Relaxed surfaces of AlOF (R3m)

Miller indices refer to the conventional cell with roughly a = 2.9 Å, c = 13.1 Å. A slab's termination, or an adsorbate's site, needn't be the most stable one. Unless it was free, the lattice is the bulk crystal's, which may come from another functional.

A (0001) slab (4 Al, 4 F and 4 O atoms), relaxed in r2SCAN+rVV10 with the first 6 atoms held:
12
Lattice="2.8693 0 0 -1.4347 2.4849 0 0 0 28.9024" pbc="T T F"
O 0 1.657 11.34
Al 1.435 0.828 12.016
F 0 0 13.182
O 1.435 0.828 15.72
Al 0 0 16.396
F 0 1.657 17.562
O 0 0 6.96
Al 0 1.657 7.625
F 1.435 0.828 8.807
O 0 0 20.089
Al 0 1.657 20.752
F 1.435 0.828 21.937

A (11-20) slab (10 Al, 10 F and 10 O atoms), relaxed in r2SCAN+rVV10:
30
Lattice="4.9698 0 0 1.6566 4.3802 0 0 0 26.832" pbc="T T F"
F 0.822 0.897 5.916
O 5.054 3.759 6.919
Al 4.908 0.099 7.029
Al 4.236 3.272 8.305
F 4.436 1.472 8.359
O 2.535 3.743 8.371
O 5.056 3.751 9.779
Al 0.114 0.05 9.896
F 1.56 1.222 10.093
Al 2.538 0.081 11.223
F 4.155 1.148 11.208
O 2.564 3.636 11.289
O 5.028 3.629 12.625
Al 1.728 4.223 12.744
F 1.742 1.085 12.775
F 4.227 1.085 14.057
Al 4.213 4.223 14.088
O 2.543 3.629 14.207
O 5.049 3.636 15.543
Al 0.053 0.081 15.609
F 1.67 1.148 15.624
F 4.045 1.222 16.739
Al 2.599 0.05 16.936
O 2.571 3.751 17.053
F 1.951 1.472 18.473
Al 1.751 3.272 18.527
O 5.02 3.743 18.461
Al 2.423 0.099 19.803
O 2.569 3.759 19.913
F 3.307 0.897 20.916

A (11-23) slab (10 Al, 10 F and 10 O atoms), relaxed in r2SCAN+rVV10 with the first 12 atoms held:
30
Lattice="4.9698 0 0 -0.8283 4.6092 0 0 0 26.7638" pbc="T T F"
O 2.485 2.1 11.05
Al 4.142 2.742 11.261
F 0.828 3.85 11.623
O 0 1.653 12.414
Al 1.657 2.296 12.624
F 3.313 3.404 12.987
O 2.485 1.207 13.777
Al 4.142 1.849 13.987
F 0.828 2.957 14.35
O 0 0.76 15.14
Al 1.657 1.403 15.351
F 3.313 2.51 15.714
O 0.188 3.676 6.984
F 3.583 1.105 7.221
Al 1.592 4.42 7.611
Al 4.23 2.706 8.084
O 2.571 3.177 8.34
F 1.953 0.343 9.195
O 0.076 2.558 9.632
Al 1.74 3.37 10.033
F 3.284 4.283 10.563
O 2.486 0.28 16.457
Al 4.128 0.95 16.726
F 0.842 2.342 16.879
Al 0.882 3.927 17.729
O -0.772 4.441 17.813
F 3.689 1.729 18.323
O 1.782 3.904 19.137
Al 4.033 0.189 19.305
F -0.085 0.571 20.637

A (1 0 -1 10) slab (20 Al, 20 F and 20 O atoms), relaxed in r2SCAN+rVV10 with the first 22 atoms held:
60
Lattice="5.7387 0 0 0 9.3699 0 0 0 25.5365" pbc="T T F"
Al 0 0.544 11.088
Al 2.869 0.544 11.088
O 1.435 8.865 11.299
O 4.304 8.865 11.299
F 0 4.017 11.607
F 2.869 4.017 11.607
Al 1.435 2.74 12.25
Al 4.304 2.74 12.25
O 0 1.692 12.46
O 2.869 1.692 12.46
F 1.435 6.214 12.768
F 4.304 6.214 12.768
Al 0 4.937 13.411
Al 2.869 4.937 13.411
O 1.435 3.889 13.622
O 4.304 3.889 13.622
F 0 8.411 13.93
F 2.869 8.411 13.93
Al 1.435 7.134 14.573
Al 4.304 7.134 14.573
O 0 6.085 14.783
O 2.869 6.085 14.783
F 0 4.506 7.02
O 2.869 2.815 7.109
O 0 2.048 7.813
Al 1.352 3.053 7.793
Al 4.387 3.053 7.793
F 1.486 6.635 8.143
F 4.253 6.635 8.143
Al 0 5.462 8.697
O 1.453 4.36 8.991
O 4.286 4.36 8.991
Al 2.869 5.401 9.052
F 2.869 8.877 9.248
F 0 8.874 9.266
Al 1.422 7.674 9.991
Al 4.317 7.674 9.991
O 0 6.581 10.112
O 2.869 6.637 10.265
F 1.466 1.791 10.357
F 4.273 1.791 10.357
F 1.612 1.256 15.234
F 4.127 1.256 15.234
Al 2.869 9.308 15.765
F 2.869 3.392 16.046
O 1.477 8.16 16.044
O 4.261 8.16 16.044
F 0 3.209 16.092
Al 1.416 1.889 16.933
Al 4.323 1.889 16.933
Al 0 8.498 16.987
O 0 0.893 17.318
O 2.869 0.951 17.299
F 1.431 5.455 17.324
F 4.308 5.455 17.324
Al 0 4.277 17.578
Al 2.869 4.271 17.559
O 1.432 3.275 18.108
O 4.307 3.275 18.108
F 0 7.612 18.395
